Relaxed structures: Pn-3m SiC2N4(110) on C2/c Y2SiO5(20-1)

2 cells of SiC2N4(110) on 2 of Y2SiO5(20-1), with [001] along [010]; the film is strained by +1.0% and −4.8% in the plane and +2.5% along its normal. The learned potential PET-MAD placed the film on the substrate, for up to three pairs of terminations. DFT then relaxed up to 6 Å on each side of the interface, with the rest of the substrate held and the rest of the film rigid, and the same atoms of each slab alone.

The strained slab of Pn-3m SiC2N4(110) alone (32 C, 64 N and 16 Si atoms), relaxed in r2SCAN+rVV10:
112
Lattice="6.704 0 0 0 17.875 0 0 0 32" pbc="T T F"
N 1.92 0.274 7.127
N 0.472 2.251 7.103
N 5.252 4.726 7.107
C 4.538 5.725 7.137
N 3.822 6.722 7.088
N 1.962 9.249 7.111
C 1.22 10.226 7.145
N 0.487 11.206 7.093
N 5.24 13.661 7.08
C 4.511 14.648 7.125
N 3.779 15.634 7.09
C 1.193 1.261 7.157
Si 6.359 3.589 7.875
Si 2.734 7.88 7.861
Si 6.319 12.509 7.866
Si 2.696 16.783 7.876
N 0.904 4.568 8.503
C 1.18 5.746 8.458
N 1.456 6.926 8.472
C 1.125 14.655 8.51
N 1.422 15.829 8.498
N 0.819 13.485 8.586
N 5.399 11.713 9.033
N 5.506 2.846 9.124
N 3.632 8.545 9.14
N 3.599 17.451 9.15
C 4.615 11.881 9.94
C 4.666 2.981 9.983
C 4.344 8.037 9.983
C 4.327 16.958 9.989
N 3.837 3.06 10.842
N 5.045 7.528 10.814
N 3.84 11.995 10.844
N 5.046 16.465 10.814
N 0.188 0.028 12.205
C 1.084 0.827 12.194
N 1.98 1.625 12.199
Si 2.86 3.068 12.204
N 1.986 4.516 12.185
C 1.067 5.291 12.207
N 0.165 6.082 12.225
Si 5.997 7.531 12.204
N 0.188 8.965 12.205
C 1.084 9.765 12.194
N 1.98 10.563 12.199
Si 2.86 12.005 12.204
N 1.986 13.454 12.185
C 1.067 14.228 12.207
N 0.165 15.019 12.225
Si 5.997 16.469 12.204
N 3.796 3.073 13.588
N 5.032 7.539 13.569
N 3.796 12.011 13.588
N 5.032 16.477 13.569
C 4.428 3.07 14.608
C 4.416 7.528 14.599
C 4.428 12.008 14.608
C 4.416 16.466 14.599
N 5.062 3.064 15.629
N 3.812 7.52 15.639
N 5.062 12.001 15.629
N 3.812 16.458 15.639
N 1.986 0.047 16.995
C 1.067 0.822 17.017
N 0.165 1.613 17.036
Si 5.997 3.062 17.014
N 0.188 4.496 17.015
C 1.084 5.296 17.004
N 1.98 6.094 17.009
Si 2.86 7.536 17.014
N 1.986 8.985 16.995
C 1.067 9.759 17.017
N 0.165 10.55 17.036
Si 5.997 12 17.014
N 0.188 13.434 17.015
C 1.084 14.234 17.004
N 1.98 15.031 17.009
Si 2.86 16.474 17.014
N 5.032 3.07 18.379
N 3.796 7.542 18.398
N 5.032 12.008 18.379
N 3.796 16.48 18.398
C 4.332 2.488 19.153
C 4.332 11.426 19.153
C 4.187 7.066 19.437
C 4.187 16.004 19.437
N 3.712 1.849 19.997
N 3.712 10.786 19.997
N 4.573 6.583 20.477
N 4.573 15.521 20.477
Si 2.229 1.889 20.733
Si 2.229 10.827 20.733
N 1.596 3.358 20.982
N 1.596 12.295 20.982
C 0.752 4.235 21.187
C 0.752 13.173 21.187
N 1.728 0.457 21.291
N 6.693 5.112 21.331
N 1.728 9.395 21.291
N 6.693 14.05 21.331
C 0.805 8.591 21.532
C 0.805 17.529 21.532
N 6.657 7.8 21.725
N 6.657 16.737 21.725
Si 5.61 6.409 21.792
Si 5.61 15.347 21.792
N 4.887 6.163 23.178
N 4.887 15.1 23.178
C 4.247 6.174 24.265
C 4.247 15.111 24.265
N 3.689 6.167 25.299
N 3.689 15.105 25.299
